Relaxed point defects in CuLiTe2Na2 (P-4m2)

Each is one defect in a periodic cell, named by the atoms that it adds and removes. Nearby atoms may have rearranged, and its site needn't be the most stable one. Unless it was free, the lattice is the bulk crystal's, which may come from another functional.

One Te vacancy (Cu8Li8Na16Te15, charge +2), relaxed in r2SCAN:
47
Lattice="0 8.8633 -7.1438 8.8633 0 -7.1438 -8.8633 0 -7.1438" pbc="T T T"
Na -2.332 8.708 -19.008
Na 2.328 8.704 -18.996
Na 0 6.798 -16.746
Te -2.196 4.435 -15.856
Te -6.674 8.853 -15.856
Te 2.182 4.422 -15.846
Cu -0.009 4.892 -14.573
Cu -4.422 4.431 -14.286
Cu 4.41 4.425 -14.284
Li -2.228 6.678 -14.292
Li 2.224 6.671 -14.291
Cu -0.005 8.848 -14.279
Cu -4.449 8.854 -14.286
Te -4.434 6.643 -12.711
Te -0.001 6.615 -12.679
Te 4.429 6.641 -12.714
Na -6.632 4.415 -11.902
Na 6.631 4.416 -11.907
Na -2.334 4.587 -11.856
Na 2.326 4.582 -11.866
Na -0.009 6.497 -9.599
Na -4.405 2.213 -9.538
Na 4.395 2.209 -9.546
Na -4.441 6.639 -9.507
Na 4.428 6.641 -9.515
Na -0.005 2.208 -9.18
Te -2.231 0.018 -8.716
Te 2.226 0.015 -8.71
Te 6.674 0.001 -8.704
Te -2.231 4.412 -8.712
Te 2.224 4.408 -8.719
Cu 0.002 8.401 -7.428
Li -6.539 2.201 -7.251
Li 6.528 2.223 -7.253
Cu 4.449 0 -7.139
Li -2.307 2.21 -7.097
Li 2.303 2.216 -7.097
Cu -0.003 4.441 -7.135
Li -2.229 6.617 -7.148
Li 2.222 6.611 -7.148
Te -0.002 2.212 -5.594
Te -4.56 2.213 -5.526
Te 4.554 2.215 -5.524
Te -0.003 6.679 -5.537
Na -2.232 0.013 -4.76
Na 2.233 0.004 -4.765
Na -0.007 2.207 -2.456

One Te vacancy (Cu8Li8Na16Te15), relaxed in r2SCAN:
47
Lattice="0 8.8633 -7.1438 8.8633 0 -7.1438 -8.8633 0 -7.1438" pbc="T T T"
Na -2.16 8.849 -19.097
Na 2.156 8.842 -19.086
Na 0.003 6.65 -16.676
Te -2.207 4.425 -15.858
Te 2.201 4.415 -15.853
Te -6.669 8.86 -15.855
Cu 4.408 4.427 -14.278
Cu 0 4.492 -14.342
Li -2.211 6.658 -14.308
Li 2.215 6.654 -14.298
Cu -4.449 8.851 -14.296
Li -1.835 2.219 -14.175
Li 1.826 2.204 -14.173
Te -4.435 6.643 -12.722
Te 4.431 6.644 -12.713
Te -0.002 6.657 -12.716
Na -6.624 4.411 -11.906
Na -2.163 4.447 -11.94
Na 2.16 4.448 -11.95
Na 6.621 4.411 -11.907
Na -4.484 2.212 -9.489
Na -0.003 2.211 -9.53
Na 4.478 2.21 -9.487
Na -4.435 6.646 -9.521
Na -0.011 6.644 -9.529
Na 4.429 6.645 -9.524
Te -2.216 0.009 -8.755
Te 2.211 4.41 -8.755
Te 2.216 0.009 -8.738
Te 6.658 0.003 -8.71
Te -2.223 4.416 -8.741
Cu -0.007 0.017 -7.172
Cu -0.001 4.406 -7.172
Cu 4.437 4.433 -7.15
Li -2.221 6.632 -7.156
Li 2.204 6.626 -7.165
Cu -0.009 8.816 -7.182
Cu 4.454 0.002 -7.133
Li -2.254 2.208 -7.133
Li 2.248 2.216 -7.129
Te -4.536 2.208 -5.577
Te -0.003 2.208 -5.562
Te 4.53 2.218 -5.576
Te -0.005 6.629 -5.579
Na -2.239 0.016 -4.766
Na 2.24 0.015 -4.763
Na -0.011 2.202 -2.398

One Te vacancy (Cu16Li16Na32Te31, charge +1, atomic moments summing to 0.2 μB), relaxed in r2SCAN:
95
Lattice="0 0 -14.2877 8.8633 8.8633 -7.1438 8.8633 -8.8633 -7.1438" pbc="T T T"
Na 15.495 -0.081 -26.194
Na 13.31 -2.205 -23.8
Na 13.308 2.215 -23.812
Te 11.054 -4.432 -22.992
Te 11.081 0.014 -23.028
Te 15.513 0.001 -23.026
Te 11.08 4.417 -23.027
Li 10.893 -6.649 -21.398
Cu 13.281 -4.416 -21.421
Li 11.083 -2.181 -21.434
Li 15.508 -2.213 -21.431
Cu 13.295 0.017 -21.43
Li 11.085 2.214 -21.429
Li 15.489 2.215 -21.427
Cu 13.294 4.41 -21.429
Li 11.081 6.612 -21.432
Te 8.866 -2.197 -19.814
Te 13.302 -2.196 -19.841
Te 8.864 2.215 -19.836
Te 13.298 2.214 -19.827
Te 8.862 6.631 -19.816
Na 11.099 -4.35 -19.053
Na 15.541 -0.004 -19.059
Na 6.638 -4.339 -19.049
Na 6.644 0.02 -19.039
Na 11.087 0.014 -19.039
Na 6.641 4.417 -19.04
Na 11.084 4.413 -19.039
Na 4.435 -2.243 -16.658
Na 13.278 -2.225 -16.656
Na 8.863 -2.193 -16.614
Na 4.406 2.215 -16.634
Na 8.863 2.215 -16.634
Na 13.318 2.215 -16.635
Na 8.864 6.625 -16.615
Na 8.865 -6.651 -16.528
Te 6.649 -4.434 -15.882
Te 11.078 -4.433 -15.883
Te 6.627 0.008 -15.858
Te 11.096 0.01 -15.856
Te 6.63 4.421 -15.858
Te 11.099 4.423 -15.858
Te 2.189 0 -15.849
Te 15.536 0.001 -15.848
Cu 8.863 -4.411 -14.285
Li 6.642 -2.221 -14.288
Li 11.082 -2.22 -14.287
Cu 4.414 -0.017 -14.277
Cu 8.861 0.016 -14.276
Cu 13.309 -0.014 -14.274
Li 6.606 2.215 -14.267
Li 11.12 2.217 -14.267
Cu 8.864 4.415 -14.277
Cu 8.863 8.842 -14.284
Te 8.863 -6.648 -12.731
Te 4.437 -2.238 -12.698
Te 8.863 -2.202 -12.715
Te 13.288 -2.236 -12.697
Te 4.311 2.214 -12.703
Te 8.863 2.216 -12.695
Te 13.416 2.218 -12.7
Te 8.864 6.633 -12.715
Na 6.675 -4.428 -11.916
Na 11.049 -4.427 -11.915
Na 2.227 -0.091 -11.905
Na 6.615 0.006 -11.922
Na 11.112 0.005 -11.922
Na 6.614 4.427 -11.921
Na 11.111 4.425 -11.922
Na 8.861 -6.647 -9.6
Na 8.863 -2.128 -9.59
Na 8.864 6.56 -9.588
Na 4.429 -2.19 -9.513
Na 4.419 2.216 -9.526
Na 8.864 2.216 -9.542
Te 6.673 -4.432 -8.705
Te 2.214 0.001 -8.738
Te 6.647 0.015 -8.74
Te 6.645 4.418 -8.741
Cu 8.865 -4.129 -7.298
Cu 8.863 8.566 -7.295
Cu 8.864 0.036 -7.154
Cu 8.862 4.395 -7.154
Li 6.832 -6.647 -7.11
Cu 4.447 -4.415 -7.132
Li 2.221 -2.212 -7.144
Li 6.646 -2.18 -7.144
Cu 4.433 0.02 -7.141
Li 2.238 2.217 -7.139
Li 6.642 2.217 -7.142
Cu 4.431 4.414 -7.143
Li 6.643 6.613 -7.146
Te 4.426 -2.194 -5.555
Te 4.429 2.218 -5.54
Na 2.188 -0.005 -4.772

One Te vacancy (Cu8Li8Na16Te15, charge +2), relaxed in HSE06:
47
Lattice="0 8.8633 -7.1438 8.8633 0 -7.1438 -8.8633 0 -7.1438" pbc="T T T"
Na -2.339 8.704 -18.989
Na 2.336 8.702 -18.981
Na -0.001 6.787 -16.749
Te -2.204 4.432 -15.874
Te 2.191 4.419 -15.865
Te -6.667 8.857 -15.875
Cu -0.009 4.864 -14.565
Cu -4.425 4.433 -14.285
Cu 4.412 4.428 -14.283
Li -2.229 6.672 -14.29
Li 2.224 6.665 -14.288
Cu -0.005 8.842 -14.275
Cu -4.446 8.852 -14.285
Cu 4.445 8.86 -14.281
Te -4.435 6.643 -12.704
Te -0.002 6.606 -12.667
Te 4.429 6.644 -12.706
Na -6.634 4.42 -11.891
Na 6.624 4.424 -11.897
Na -2.339 4.584 -11.838
Na 2.332 4.584 -11.846
Na -4.385 2.214 -9.557
Na 4.378 2.211 -9.557
Na -0.005 6.502 -9.605
Na -4.435 6.643 -9.508
Na 4.428 6.643 -9.514
Na -0.002 2.213 -9.191
Te -2.227 0.016 -8.721
Te 2.224 0.012 -8.712
Te 6.664 0.005 -8.722
Te -2.229 4.412 -8.713
Te 2.221 4.409 -8.721
Cu 0.002 8.426 -7.423
Li -6.493 2.202 -7.282
Li 6.484 2.222 -7.283
Li -2.302 2.21 -7.097
Li 2.297 2.215 -7.097
Cu -0.003 4.446 -7.132
Li -2.23 6.622 -7.146
Li 2.223 6.617 -7.147
Te -0.003 2.212 -5.585
Te -4.552 2.213 -5.515
Te 4.546 2.213 -5.513
Te -0.005 6.684 -5.526
Na 2.235 0.002 -4.753
Na -2.238 0.004 -4.748
Na -0.004 2.212 -2.482

One Te vacancy (Cu8Li8Na16Te15, charge +1, atomic moments summing to 0.2 μB), relaxed in HSE06:
47
Lattice="0 8.8633 -7.1438 8.8633 0 -7.1438 -8.8633 0 -7.1438" pbc="T T T"
Na -2.24 8.782 -19.042
Na 2.239 8.776 -19.03
Na 0 6.718 -16.722
Te -2.202 4.421 -15.867
Te 2.194 4.412 -15.86
Cu -0.006 4.727 -14.468
Li -2.06 2.22 -14.256
Li 2.053 2.203 -14.255
Cu -4.423 4.43 -14.285
Cu 4.409 4.425 -14.278
Li -2.219 6.668 -14.3
Li 2.218 6.662 -14.295
Cu -4.448 8.857 -14.287
Te -4.436 6.644 -12.697
Te -0.002 6.644 -12.682
Te 4.429 6.643 -12.695
Na -6.621 4.413 -11.898
Na 6.614 4.412 -11.903
Na -2.245 4.513 -11.886
Na 2.236 4.508 -11.898
Na -0.007 6.569 -9.576
Na -4.452 2.213 -9.512
Na 4.445 2.211 -9.513
Na -4.436 6.644 -9.518
Na 4.429 6.644 -9.522
Na -0.002 2.213 -9.397
Te -6.67 0.003 -8.723
Te -2.226 0.015 -8.749
Te 2.221 0.011 -8.738
Te 6.663 0.011 -8.717
Te -2.229 4.412 -8.738
Te 2.222 4.41 -8.748
Cu -0.002 8.565 -7.323
Cu -0.008 0.008 -7.159
Cu 0 4.416 -7.159
Li -2.224 6.625 -7.152
Li 2.213 6.621 -7.157
Cu 4.447 0 -7.133
Li -2.282 2.209 -7.119
Li 2.277 2.216 -7.118
Te -0.003 2.211 -5.573
Te -4.548 2.211 -5.541
Te 4.543 2.216 -5.539
Te -0.005 6.645 -5.541
Na -2.251 0.012 -4.754
Na 2.244 0.013 -4.759
Na -0.004 2.212 -2.458

One Te vacancy (Cu8Li8Na16Te15), relaxed in HSE06:
47
Lattice="0 8.8633 -7.1438 8.8633 0 -7.1438 -8.8633 0 -7.1438" pbc="T T T"
Na 2.16 8.849 -19.069
Na -2.161 8.856 -19.082
Na 0.002 6.644 -16.687
Te -2.201 4.413 -15.874
Te 2.194 4.407 -15.867
Cu 4.408 4.427 -14.281
Cu -0.001 4.465 -14.325
Li -2.21 6.655 -14.306
Li 2.214 6.651 -14.298
Cu -4.449 8.852 -14.295
Li -1.871 2.218 -14.188
Li 1.863 2.204 -14.186
Te -4.435 6.643 -12.698
Te 4.429 6.644 -12.689
Te 0.004 6.65 -12.696
Na -6.623 4.417 -11.898
Na -2.169 4.44 -11.924
Na 2.162 4.436 -11.936
Na 6.618 4.412 -11.902
Na -0.002 2.21 -9.562
Na -4.483 2.212 -9.499
Na 4.474 2.21 -9.501
Na -4.435 6.644 -9.532
Na -0.008 6.646 -9.536
Na 4.428 6.644 -9.529
Te -2.219 0.016 -8.771
Te -2.22 4.412 -8.753
Te 2.211 4.409 -8.77
Te -6.669 0.011 -8.731
Te 2.216 0.007 -8.748
Te 6.663 0.018 -8.726
Cu -0.009 0.015 -7.172
Cu 0 4.41 -7.171
Li -2.221 6.634 -7.156
Li 2.204 6.631 -7.163
Cu -0.007 8.842 -7.169
Cu 4.452 -0.001 -7.135
Li -2.253 2.208 -7.135
Li 2.247 2.216 -7.134
Cu 4.438 4.432 -7.15
Te -4.523 2.209 -5.566
Te 4.517 2.214 -5.56
Te -0.01 6.636 -5.556
Te -0.004 2.212 -5.544
Na -2.25 0.008 -4.757
Na 2.24 0.013 -4.758
Na -0.004 2.21 -2.411
